Relaxed structures from a DFT study of an N vacancy near the interface of Si3N4 on the polar faces of GaN

They can include metastable forms and reference structures, such as a clean host or a free molecule. Learned potentials proposed many of the starting structures, and made any amorphous part.

A periodic cell (Ga75H21N145Si50, charge +3), relaxed in r2SCAN:
291
Lattice="11.4786 0 0 -0.4415 11.4701 0 -0.2932 -0.2245 23.9293" pbc="T T T"
H 7.249 10.294 0.024
N 10.158 1.231 0.444
N 0.03 6.633 0.544
N 9.182 4.405 0.687
N 6.99 1.967 0.806
N 3.839 2.717 0.839
N 0.757 3.57 0.839
N 6.129 4.983 0.764
N 2.167 8.861 0.83
N 10.535 9.638 0.782
N 4.3 11.093 0.781
N 1.682 0.445 0.901
N 3.05 5.779 0.921
N 8.3 7.355 0.93
N 5.263 8.082 0.893
N 7.416 10.403 1.013
Ga 8.737 2.502 1.26
Ga 9.228 10.972 1.327
Ga 0.375 1.699 1.375
Ga 5.692 3.178 1.418
Ga 10.943 4.88 1.429
Ga 4.773 6.271 1.423
Ga 1.76 7.048 1.382
Ga 10.125 7.844 1.355
Ga 0.831 10.167 1.392
Ga 6.532 0.269 1.455
Ga 3.397 0.908 1.469
Ga 2.571 4.062 1.477
Ga 7.846 5.562 1.468
Ga 3.918 9.339 1.498
Ga 6.998 8.616 1.568
N 0.352 1.744 3.341
N 8.794 2.507 3.272
N 10.963 4.836 3.347
N 10.102 7.849 3.315
N 9.218 10.937 3.305
N 6.532 0.197 3.405
N 3.47 0.949 3.409
N 5.653 3.262 3.373
N 2.567 4.006 3.411
N 7.871 5.551 3.386
N 4.808 6.317 3.387
N 1.686 7.091 3.356
N 3.908 9.365 3.415
N 0.811 10.127 3.359
N 6.999 8.612 3.47
Ga 1.678 0.453 3.996
Ga 10.084 1.236 3.997
Ga 7.011 1.995 3.966
Ga 3.901 2.736 4.033
Ga 0.796 3.513 4.005
Ga 9.204 4.27 3.992
Ga 6.102 5.03 4.028
Ga 3.019 5.809 3.993
Ga -0.063 6.606 4.028
Ga 8.348 7.336 4.023
Ga 2.122 8.867 4.024
Ga 10.524 9.645 3.985
Ga 7.453 10.425 4.015
Ga 5.229 8.087 4.065
Ga 4.345 11.157 4.061
N 7.005 1.986 5.935
N 9.208 4.28 5.947
N 1.684 0.457 5.963
N 10.09 1.225 5.958
N 3.898 2.744 5.98
N 0.805 3.511 5.957
N 6.114 5.034 5.973
N 3.015 5.806 5.952
N -0.076 6.589 5.98
N 8.339 7.344 5.968
N 5.227 8.095 6.002
N 2.127 8.877 5.971
N 10.525 9.641 5.95
N 7.451 10.408 5.971
N 4.34 11.161 6.002
Ga 6.558 0.207 6.598
Ga 3.443 0.965 6.621
Ga 0.377 1.731 6.624
Ga 8.76 2.493 6.586
Ga 5.671 3.24 6.591
Ga 2.573 4.023 6.6
Ga 10.977 4.789 6.592
Ga 7.882 5.561 6.574
Ga 4.777 6.299 6.599
Ga 1.708 7.089 6.594
Ga 10.085 7.877 6.62
Ga 7.006 8.618 6.586
Ga 3.891 9.372 6.609
Ga 0.807 10.151 6.621
Ga 9.214 10.915 6.608
N 8.757 2.499 8.542
N 5.665 3.232 8.546
N 10.992 4.791 8.549
N 7.876 5.578 8.535
N 4.779 6.285 8.548
N 1.71 7.091 8.54
N 6.549 0.189 8.564
N 3.445 0.965 8.58
N 0.389 1.727 8.599
N 2.575 4.016 8.561
N 10.076 7.899 8.606
N 7 8.615 8.554
N 3.89 9.356 8.552
N 0.815 10.148 8.597
N 9.215 10.914 8.57
Ga 9.208 4.296 9.118
Ga 6.113 5.011 9.145
Ga -0.056 6.598 9.13
Ga 5.22 8.077 9.129
Ga 10.088 1.231 9.191
Ga 6.993 1.974 9.182
Ga 3.895 2.748 9.211
Ga 0.833 3.51 9.236
Ga 3.005 5.796 9.19
Ga 8.311 7.348 9.196
Ga 2.133 8.861 9.218
Ga 7.449 10.402 9.178
Ga 4.319 11.14 9.168
Ga 1.708 0.445 9.281
Ga 10.544 9.694 9.275
N 9.194 4.369 11.047
N 10.065 1.25 11.134
N 6.138 4.984 11.101
N 2.999 5.794 11.145
N -0.067 6.641 11.056
N 5.261 8.029 11.069
N 7.455 10.353 11.15
N 4.285 11.088 11.109
N 7 1.946 11.156
N 3.902 2.759 11.176
N 0.826 3.53 11.241
N 2.157 8.83 11.18
N 1.728 0.436 11.275
N 10.559 9.766 11.313
Ga 10.965 4.866 11.649
Ga 6.488 0.13 11.704
Ga 8.772 2.568 11.689
Ga 7.853 5.619 11.69
Ga 4.789 6.242 11.696
Ga 7.026 8.539 11.657
Ga 3.948 9.282 11.743
Ga 5.676 3.203 11.772
Ga 1.692 7.053 11.811
Ga 10.204 7.95 11.759
Ga 3.507 0.963 11.858
Ga 0.351 1.714 11.858
Ga 2.603 4.042 11.912
Ga 9.126 11.016 11.879
Ga 0.964 10.121 12.011
H 3.831 1.133 13.449
H 0.204 1.529 13.397
N 6.116 -0.034 13.535
N 8.949 2.956 13.539
N 6.999 8.265 13.548
N 10.801 5.204 13.578
N 8.099 5.791 13.586
N 5.015 6.091 13.594
N 10.004 7.822 13.619
N 1.414 7.116 13.737
N 4.068 8.675 13.733
N 2.964 4.263 13.811
N 9.039 -0.009 13.923
N 5.586 3.129 13.864
H -0.014 4.533 13.998
N 1.57 9.806 13.955
H 6.561 3.368 14.088
Si 9.159 4.574 14.06
Si 8.407 7.425 14.14
H 4.28 9.613 14.111
Si 5.499 7.605 14.177
Si -0.205 6.822 14.267
H 0.446 2.669 14.449
Si 4.583 4.637 14.36
Si 5.596 1.308 14.539
Si 2.396 8.335 14.473
H 9.339 10.969 14.475
Si 6.974 11.168 14.608
Si 8.837 1.714 14.698
N 0.543 3.411 15.15
Si 0.892 10.592 15.246
N 7.255 1.366 15.256
Si 2.158 3.919 15.281
N 1.521 0.801 15.493
N 9.197 4.345 15.731
N 10.668 10.642 15.671
N 8.474 7.853 15.843
N 4.658 0.465 15.888
N 10.091 1.84 15.903
N 3.344 2.753 15.862
N 5.705 7.645 15.887
N 6.599 10.166 15.916
N -0.383 6.79 16.011
N 4.726 4.826 16.088
Si 10.599 3.465 16.17
N 2.816 8.034 16.162
Si -0.109 0.804 16.274
Si 3.018 1.168 16.264
H 9.03 5.131 16.345
N 1.959 5.263 16.407
Si 7.046 8.583 16.438
Si 9.808 7.584 16.895
Si 4.389 7.921 16.892
N 1.288 10.018 16.885
Si 5.282 10.867 16.903
Si 4.553 3.339 16.979
H 6.435 2.054 17.063
Si 3.461 5.396 17.203
Si 0.496 5.751 17.155
Si -0.364 10.196 17.292
N 4.248 9.578 17.506
N 11.068 4.211 17.61
Si 2.511 9.163 17.597
N 5.691 2.335 17.71
H 6.815 6.036 17.837
N 2.595 1.344 17.916
N 10.302 8.913 17.937
N -0.139 0.314 17.998
N 9.404 6.438 18.093
N 4.08 6.697 18.097
N 7.089 8.76 18.149
N 6.851 0.111 18.165
N 3.504 3.993 18.192
H 2.006 0.619 18.301
N 0.608 6.744 18.589
H 8.745 2.134 18.655
Si 7.933 5.982 18.791
Si 2.675 2.716 18.935
Si 7.375 10.356 18.877
N 9.648 2.2 19.119
Si 10.066 3.877 19.054
Si 5.909 1.258 19.151
N 8.367 4.423 19.341
N 2.116 8.844 19.329
Si 10.367 0.682 19.417
Si 10.574 6.507 19.378
N 8.981 10.67 19.498
Si 10.108 9.301 19.635
Si 6.51 8.126 19.717
Si 4.288 6.277 19.825
Si 1.614 7.263 19.936
N 4.982 -0.083 19.952
N 1.314 3.02 19.974
N 3.834 2.284 20.101
N 10.948 4.971 20.075
N 5.436 4.897 20.155
N 7.514 6.863 20.247
N 2.575 5.856 20.268
N 9.894 7.771 20.321
N 4.903 7.918 20.271
N 6.648 9.751 20.317
N 6.405 2.47 20.353
Si 7.129 4.03 20.439
N 2.145 0.313 20.498
Si 1.145 4.648 20.619
N -0.026 9.878 20.594
Si 1.722 10.057 20.577
Si 3.778 0.728 20.793
Si 4.899 3.364 20.752
Si 4.786 9.725 20.808
N 10.989 0.925 21.136
Si 1.128 1.584 21.057
H -0.392 10.681 21.125
N 0.687 7.357 21.543
Si 8.694 7.366 21.49
H 0.169 8.236 21.521
N 3.136 9.869 21.675
Si 7.262 10.095 21.92
N 8.361 0.285 22.146
N 7.363 4.294 22.174
N 0.785 4.824 22.328
N 8.205 8.744 22.327
N 4.514 3.632 22.408
N 9.551 6.017 22.36
N 5.531 10.141 22.404
H 7.562 0.821 22.509
N 4.079 0.933 22.469
Si 9.802 1.254 22.503
N 1.671 2.281 22.548
N 10.123 3.031 22.517
H 5.491 6.114 22.557
Si -0.164 6.23 22.657
Si 8.968 4.388 22.844
Si 5.787 4.72 22.946
Si 3.432 2.398 23.049
Si 0.375 3.345 23.047
Si 4.054 10.822 22.963
H 1.933 8.632 23.737
H 10.166 9.396 23.691
H 7.947 7.284 23.85
H 5.014 7.913 23.803

A periodic cell (Ga75H21N145Si50, charge +3), relaxed in r2SCAN:
291
Lattice="11.4786 0 0 -0.4415 11.4701 0 -0.2932 -0.2245 23.9293" pbc="T T T"
H 7.234 10.289 0.034
N 10.156 1.232 0.446
N 0.03 6.631 0.552
N 9.182 4.405 0.694
N 6.99 1.969 0.81
N 3.837 2.715 0.842
N 0.759 3.567 0.841
N 6.13 4.984 0.77
N 2.165 8.859 0.831
N 10.534 9.634 0.79
N 4.301 11.094 0.785
N 1.682 0.436 0.851
N 3.054 5.778 0.879
N 8.302 7.357 0.944
N 5.266 8.083 0.906
N 7.413 10.402 1.022
Ga 8.738 2.5 1.238
Ga 10.132 7.839 1.346
Ga 9.228 10.976 1.304
Ga 6.524 0.275 1.439
Ga 3.371 0.903 1.447
Ga 0.398 1.682 1.351
Ga 5.686 3.175 1.4
Ga 10.95 4.876 1.414
Ga 4.751 6.265 1.403
Ga 1.781 7.034 1.357
Ga 0.838 10.184 1.374
Ga 2.579 4.084 1.458
Ga 7.843 5.56 1.461
Ga 3.913 9.342 1.486
Ga 6.998 8.615 1.57
N 0.351 1.746 3.339
N 8.792 2.507 3.273
N 10.965 4.836 3.343
N 10.099 7.85 3.33
N 9.216 10.943 3.3
N 6.528 0.201 3.405
N 3.47 0.951 3.406
N 5.648 3.264 3.371
N 2.565 4.005 3.41
N 7.872 5.554 3.4
N 4.81 6.322 3.388
N 1.689 7.096 3.356
N 3.903 9.37 3.414
N 0.81 10.127 3.361
N 7 8.615 3.49
Ga 7.008 2.002 3.939
Ga 1.677 0.456 3.966
Ga 10.089 1.242 3.977
Ga 3.894 2.737 4.012
Ga 0.799 3.511 3.984
Ga 9.213 4.264 3.963
Ga 6.089 5.03 4.001
Ga 3.018 5.809 3.962
Ga -0.05 6.601 4
Ga 8.349 7.337 4.014
Ga 5.214 8.087 4.041
Ga 2.116 8.868 4.007
Ga 10.528 9.658 3.954
Ga 7.453 10.442 3.987
Ga 4.338 11.163 4.043
N 7.003 1.996 5.932
N 9.217 4.271 5.936
N 3.016 5.81 5.946
N 10.527 9.662 5.938
N 1.682 0.465 5.957
N 10.09 1.229 5.958
N 3.892 2.747 5.976
N 0.802 3.517 5.955
N 6.098 5.033 5.963
N -0.064 6.582 5.97
N 8.336 7.349 6.023
N 5.208 8.102 5.996
N 2.121 8.882 5.972
N 7.449 10.432 5.962
N 4.338 11.166 6.001
Ga 7.867 5.512 6.501
Ga 10.141 7.896 6.543
Ga 6.965 8.664 6.512
Ga 6.547 0.225 6.58
Ga 3.438 0.972 6.6
Ga 0.377 1.738 6.605
Ga 8.759 2.488 6.569
Ga 5.658 3.238 6.569
Ga 2.57 4.027 6.579
Ga 10.979 4.788 6.579
Ga 4.77 6.303 6.579
Ga 1.718 7.092 6.576
Ga 3.878 9.386 6.595
Ga 0.811 10.166 6.601
Ga 9.214 10.925 6.59
N 8.754 2.506 8.541
N 5.657 3.24 8.538
N 7.864 5.551 8.51
N 4.78 6.299 8.548
N 1.71 7.098 8.536
N 6.978 8.646 8.542
N 6.544 0.201 8.564
N 3.441 0.971 8.57
N 0.384 1.736 8.595
N 2.568 4.026 8.553
N 10.982 4.801 8.554
N 10.106 7.917 8.586
N 3.884 9.366 8.552
N 0.808 10.156 8.593
N 9.209 10.918 8.571
Ga 8.322 7.356 8.683
Ga 9.209 4.295 9.113
Ga 6.096 5.014 9.122
Ga -0.046 6.597 9.121
Ga 5.204 8.088 9.118
Ga 10.088 1.239 9.18
Ga 6.986 1.99 9.165
Ga 3.882 2.753 9.193
Ga 0.832 3.516 9.229
Ga 3.001 5.8 9.178
Ga 2.124 8.87 9.205
Ga 7.447 10.427 9.165
Ga 4.31 11.153 9.159
Ga 1.705 0.456 9.264
Ga 10.543 9.716 9.268
N 10.068 1.246 11.129
N 6.995 1.987 11.148
N 9.187 4.367 11.053
N 6.096 4.979 11.089
N 3.007 5.797 11.135
N -0.052 6.643 11.055
N 5.232 8.051 11.07
N 4.281 11.102 11.108
N 3.873 2.763 11.158
N 0.814 3.543 11.236
N 2.129 8.838 11.177
N 7.457 10.415 11.154
N 1.723 0.454 11.258
N 10.562 9.805 11.322
Ga 6.457 0.215 11.715
Ga 8.787 2.538 11.699
Ga 10.964 4.873 11.671
Ga 4.772 6.254 11.719
Ga 5.618 3.176 11.789
Ga 1.729 7.043 11.826
Ga 6.739 8.85 11.84
Ga 3.888 9.312 11.759
Ga 3.488 0.98 11.864
Ga 0.354 1.729 11.858
Ga 2.589 4.05 11.936
Ga 7.745 5.285 11.87
Ga 10.49 8.041 11.885
Ga 9.136 11.044 11.934
Ga 1.006 10.176 12.046
H 3.775 1.109 13.44
H 0.2 1.507 13.387
N 6.127 -0.026 13.54
N 8.956 2.962 13.542
N 6.995 8.218 13.543
N 10.828 5.193 13.596
N 8.138 5.778 13.615
N 5.041 6.062 13.591
N 10.026 7.809 13.644
N 1.408 7.138 13.732
N 4.074 8.665 13.732
N 2.942 4.277 13.798
N 9.049 -0.011 13.935
N 5.573 3.114 13.852
H 0.017 4.513 14.021
N 1.586 9.822 13.955
H 6.543 3.351 14.09
Si 9.211 4.561 14.11
H 4.29 9.59 14.14
Si 8.427 7.427 14.154
Si 5.479 7.562 14.215
Si -0.176 6.8 14.316
Si 4.547 4.618 14.369
H 0.458 2.635 14.477
Si 2.396 8.339 14.499
H 9.352 10.979 14.508
Si 5.585 1.303 14.586
Si 6.978 11.187 14.636
Si 8.845 1.727 14.723
N 0.55 3.398 15.15
N 7.262 1.378 15.262
Si 2.177 3.895 15.281
Si 0.901 10.598 15.26
N 1.522 0.804 15.497
N 10.675 10.633 15.669
N 3.381 2.727 15.834
N 9.212 4.323 15.763
N 8.478 7.853 15.839
N 4.658 0.437 15.893
N 10.105 1.83 15.904
N 5.709 7.64 15.899
N 6.6 10.157 15.91
N -0.382 6.775 16.028
N 4.716 4.822 16.083
Si 10.627 3.446 16.201
N 2.817 8.031 16.161
Si -0.099 0.791 16.293
Si 3.021 1.169 16.282
H 9.044 5.097 16.397
N 1.956 5.252 16.393
Si 7.05 8.582 16.459
Si 9.809 7.576 16.917
Si 4.384 7.914 16.911
N 1.294 10.008 16.884
Si 5.279 10.852 16.931
Si 4.544 3.329 16.989
H 6.443 2.063 17.081
Si 3.451 5.384 17.209
Si 0.512 5.734 17.183
Si -0.36 10.184 17.302
N 4.255 9.563 17.521
N 11.085 4.2 17.627
Si 2.515 9.16 17.618
N 5.696 2.345 17.719
H 6.817 6.028 17.841
N 2.59 1.347 17.921
N 10.301 8.906 17.939
N -0.14 0.303 18
N 9.398 6.417 18.087
N 4.074 6.687 18.099
N 6.853 0.106 18.167
N 3.494 3.989 18.19
N 7.094 8.756 18.155
H 2.063 0.6 18.349
N 0.608 6.744 18.594
H 8.712 2.136 18.739
Si 7.927 5.975 18.807
Si 2.676 2.719 18.944
Si 7.376 10.353 18.891
N 9.655 2.194 19.112
Si 10.066 3.873 19.076
Si 5.905 1.263 19.163
N 8.363 4.412 19.347
N 2.111 8.843 19.337
Si 10.368 0.674 19.427
Si 10.569 6.501 19.384
N 8.984 10.663 19.5
Si 6.506 8.113 19.733
Si 10.11 9.287 19.654
Si 4.285 6.264 19.838
N 4.978 -0.086 19.951
N 1.309 3.02 19.972
Si 1.61 7.262 19.955
N 3.837 2.279 20.103
N 10.938 4.969 20.084
N 5.432 4.888 20.166
N 2.571 5.852 20.271
N 7.502 6.848 20.254
N 9.896 7.761 20.319
N 4.896 7.913 20.273
N 6.646 9.743 20.323
N 6.412 2.459 20.373
Si 7.122 4.024 20.448
N 2.145 0.314 20.504
Si 1.136 4.646 20.625
N -0.025 9.881 20.595
Si 1.72 10.059 20.59
Si 3.779 0.725 20.799
Si 4.904 3.354 20.761
Si 4.782 9.723 20.812
N 10.992 0.927 21.138
Si 1.133 1.588 21.062
H -0.386 10.692 21.117
Si 8.696 7.364 21.482
H 0.167 8.228 21.524
N 0.706 7.363 21.564
N 3.138 9.87 21.68
Si 7.262 10.087 21.926
N 8.364 0.279 22.144
N 7.363 4.297 22.183
N 0.78 4.826 22.331
N 8.207 8.738 22.332
N 4.516 3.63 22.415
N 9.55 6.021 22.37
N 5.531 10.137 22.411
H 7.557 0.828 22.463
N 4.079 0.934 22.474
Si 9.801 1.254 22.498
N 1.675 2.293 22.544
N 10.12 3.03 22.524
H 5.488 6.119 22.566
Si -0.161 6.233 22.653
Si 8.969 4.392 22.842
Si 5.785 4.722 22.944
Si 3.427 2.4 23.048
Si 0.38 3.347 23.046
Si 4.051 10.822 22.962
H 1.932 8.633 23.738
H 10.166 9.388 23.697
H 5.022 7.919 23.815
H 7.95 7.291 23.861

A periodic cell (Ga75H21N145Si50, charge -4, net moment 1 μB), relaxed in r2SCAN:
291
Lattice="11.4786 0 0 -0.4415 11.4701 0 -0.2932 -0.2245 23.9293" pbc="T T T"
H 7.447 10.524 0.097
N 0.004 6.607 0.533
N 9.134 4.387 0.719
N 9.991 1.241 0.827
N 3.785 2.699 0.818
N 0.745 3.523 0.821
N 6.081 4.966 0.758
N 4.253 11.077 0.789
N 1.636 0.431 0.945
N 6.915 1.964 0.853
N 3.015 5.766 0.88
N 8.262 7.347 0.926
N 5.215 8.071 0.897
N 2.112 8.851 0.859
N 10.474 9.644 0.876
N 7.389 10.413 1.098
Ga 10.099 7.82 1.345
Ga 0.326 1.669 1.42
Ga 8.647 2.498 1.358
Ga 5.618 3.165 1.418
Ga 2.525 4.064 1.45
Ga 10.921 4.827 1.402
Ga 4.711 6.253 1.411
Ga 1.734 7.014 1.376
Ga 0.784 10.177 1.438
Ga 6.479 0.265 1.484
Ga 3.333 0.897 1.478
Ga 7.807 5.553 1.452
Ga 6.957 8.616 1.541
Ga 3.868 9.329 1.51
Ga 9.186 10.961 1.539
N 10.936 4.814 3.339
N 10.07 7.827 3.323
N 6.491 0.178 3.445
N 3.443 0.936 3.434
N 0.32 1.734 3.408
N 8.722 2.504 3.371
N 5.596 3.25 3.382
N 2.531 3.992 3.408
N 7.829 5.542 3.382
N 4.773 6.312 3.385
N 1.651 7.077 3.367
N 3.872 9.35 3.431
N 0.774 10.101 3.417
N 6.961 8.602 3.46
N 9.184 10.9 3.468
Ga 1.644 0.437 4.017
Ga 10.048 1.24 4.049
Ga 6.953 1.987 3.999
Ga 3.852 2.726 4.046
Ga 0.769 3.504 4.024
Ga 9.176 4.266 3.996
Ga 6.056 5.019 4.015
Ga 2.985 5.794 3.989
Ga -0.096 6.582 4.032
Ga 8.312 7.326 4.017
Ga 5.202 8.071 4.072
Ga 2.089 8.843 4.053
Ga 10.505 9.6 4.057
Ga 7.402 10.397 4.075
Ga 4.303 11.142 4.086
N 9.203 4.255 5.938
N 6.063 5.01 5.949
N 1.659 0.433 5.994
N 10.07 1.206 6.007
N 6.967 1.964 5.964
N 3.861 2.725 5.995
N 0.787 3.503 5.981
N 2.988 5.797 5.96
N -0.106 6.577 5.987
N 8.31 7.316 5.956
N 5.215 8.08 6.011
N 2.113 8.857 6.003
N 10.505 9.6 6.012
N 7.42 10.377 6.022
N 4.311 11.138 6.028
Ga 7.847 5.518 6.53
Ga 6.53 0.184 6.631
Ga 3.415 0.946 6.646
Ga 8.732 2.478 6.596
Ga 5.635 3.225 6.602
Ga 2.55 4.017 6.622
Ga 10.956 4.783 6.611
Ga 4.754 6.289 6.612
Ga 1.672 7.071 6.621
Ga 6.998 8.577 6.642
Ga 3.881 9.346 6.644
Ga 9.196 10.889 6.646
Ga 0.359 1.722 6.65
Ga 10.037 7.837 6.684
Ga 0.786 10.127 6.667
N 7.828 5.451 8.42
N 8.741 2.463 8.543
N 5.629 3.198 8.544
N 6.536 0.165 8.58
N 3.43 0.95 8.599
N 0.386 1.729 8.623
N 2.566 4.02 8.58
N 10.981 4.796 8.559
N 4.768 6.286 8.557
N 1.68 7.084 8.565
N 10.002 7.864 8.646
N 7.025 8.569 8.587
N 3.9 9.335 8.583
N 0.804 10.133 8.635
N 9.216 10.896 8.599
Ga 9.19 4.271 9.098
Ga 6.093 4.979 9.142
Ga 10.081 1.217 9.203
Ga 6.974 1.958 9.19
Ga 3.873 2.737 9.234
Ga 2.996 5.808 9.218
Ga -0.105 6.62 9.19
Ga 5.26 8.068 9.194
Ga 2.136 8.851 9.248
Ga 7.449 10.369 9.207
Ga 4.311 11.127 9.196
Ga 1.694 0.438 9.317
Ga 0.818 3.525 9.259
Ga 8.237 7.167 9.337
Ga 10.524 9.652 9.34
N 9.21 4.345 11.014
N 10.077 1.296 11.134
N 6.098 4.953 11.083
N -0.148 6.742 11.105
N 5.399 8.068 11.12
N 7.457 10.467 11.148
N 4.286 11.101 11.132
N 6.983 1.968 11.152
N 3.889 2.771 11.189
N 3.007 5.851 11.161
N 2.21 8.847 11.195
N 1.756 0.487 11.309
N 0.831 3.585 11.251
N 10.658 9.879 11.361
Ga 7.868 5.736 11.473
Ga 10.943 4.936 11.631
Ga 6.493 0.157 11.713
Ga 8.76 2.597 11.662
Ga 4.84 6.284 11.693
Ga 7.341 8.593 11.733
Ga 5.67 3.227 11.775
Ga 1.64 7.093 11.818
Ga 9.937 8.126 11.822
Ga 4.024 9.267 11.76
Ga 3.526 0.989 11.871
Ga 0.356 1.762 11.854
Ga 2.612 4.096 11.924
Ga 9.158 11.053 11.864
Ga 1.007 10.144 12.021
H 0.176 1.597 13.39
N 6.112 -0.049 13.54
H 3.956 1.191 13.486
N 8.902 2.995 13.505
N 8.15 5.859 13.467
N 10.817 5.225 13.568
N 5.066 6.12 13.587
N 7.027 8.331 13.632
N 10.076 7.884 13.72
N 5.61 3.156 13.84
N 2.992 4.301 13.794
N 1.447 7.122 13.753
N 4.112 8.671 13.751
N 9.024 0.02 13.905
N 1.685 9.813 13.931
H 0.006 4.555 13.973
Si 9.15 4.622 13.997
H 6.589 3.38 14.051
Si 8.454 7.459 14.133
H 4.308 9.615 14.121
Si 5.548 7.624 14.188
Si 4.608 4.666 14.324
Si -0.173 6.848 14.276
H 0.492 2.714 14.404
H 9.345 11 14.43
Si 5.553 1.306 14.515
Si 2.444 8.323 14.476
Si 8.817 1.74 14.646
Si 6.971 11.176 14.611
N 0.599 3.426 15.133
N 7.246 1.383 15.23
Si 0.966 10.592 15.189
Si 2.224 3.922 15.262
N 1.577 0.807 15.405
N 10.729 10.624 15.517
N 9.214 4.369 15.678
N 10.132 1.865 15.767
N 3.424 2.746 15.821
N 4.669 0.445 15.894
N 5.717 7.658 15.905
N 8.484 7.822 15.869
N 6.624 10.183 15.936
N 4.773 4.846 16.048
N -0.341 6.772 16.022
Si -0.083 0.8 16.113
Si 10.625 3.481 16.116
Si 3.046 1.183 16.236
N 2.833 8.026 16.171
H 9.074 5.155 16.299
N 2.011 5.246 16.418
Si 7.065 8.588 16.447
N 1.301 10.025 16.839
Si 4.631 3.347 16.924
Si 9.839 7.568 16.893
Si 4.404 7.938 16.906
Si 5.294 10.871 16.925
H 6.496 2.032 17.038
Si 3.525 5.393 17.186
Si 0.542 5.742 17.156
Si -0.375 10.202 17.177
N 4.253 9.585 17.515
N 11.091 4.222 17.562
Si 2.515 9.174 17.579
N 5.778 2.374 17.679
N -0.168 0.324 17.783
H 6.855 6.024 17.809
N 2.579 1.378 17.865
N 10.325 8.927 17.884
N 9.43 6.43 18.093
N 4.124 6.693 18.096
N 6.824 0.121 18.185
N 3.626 4.003 18.166
N 7.079 8.775 18.158
H 2.004 0.664 18.286
H 8.637 2.215 18.396
N 0.631 6.745 18.589
N 9.567 2.233 18.8
Si 7.953 5.989 18.788
Si 2.814 2.729 18.885
Si 7.374 10.38 18.902
Si 10.064 3.876 18.989
Si 10.377 0.773 19.189
Si 5.863 1.3 19.169
N 2.123 8.857 19.312
N 8.389 4.446 19.36
Si 10.596 6.5 19.39
N 8.997 10.716 19.39
Si 10.117 9.338 19.601
Si 6.531 8.128 19.723
Si 4.312 6.267 19.826
N 4.062 2.169 19.94
Si 1.629 7.282 19.933
N 5.032 -0.161 19.989
N 1.567 3.118 19.962
N 10.983 4.931 20.035
N 5.456 4.883 20.178
N 7.512 6.847 20.228
N 2.609 5.896 20.273
N 9.904 7.797 20.3
N 4.92 7.906 20.273
N 2.23 0.328 20.436
N 6.489 2.462 20.384
N 6.689 9.73 20.354
Si 7.169 4.03 20.465
N -0.034 9.953 20.542
N 11.129 1.115 20.613
Si 1.202 4.663 20.616
Si 1.705 10.086 20.551
Si 4.964 3.329 20.747
Si 3.837 0.676 20.785
Si 4.77 9.68 20.826
Si 1.169 1.627 20.893
H -0.371 10.881 20.894
N 0.698 7.346 21.54
Si 8.71 7.328 21.47
H 0.143 8.202 21.511
N 3.094 9.835 21.68
Si 7.216 9.985 22.007
N 7.358 4.302 22.2
N 0.796 4.785 22.315
N 9.558 5.977 22.333
N 8.322 0.086 22.399
N 4.487 3.59 22.377
N 8.141 8.616 22.381
N 5.471 10.026 22.44
H 7.547 0.743 22.52
N 4.091 0.91 22.464
N 1.661 2.247 22.472
N 10.121 2.987 22.592
H 5.439 6.085 22.559
Si -0.164 6.182 22.632
Si 9.964 0.772 22.872
Si 8.994 4.305 22.854
Si 5.762 4.693 22.933
Si 3.371 2.36 23.022
Si 0.319 3.265 22.997
Si 4.012 10.775 22.963
H 7.926 7.31 23.842
H 4.959 7.924 23.808
H 1.867 8.643 23.766
H 10.111 9.525 23.787
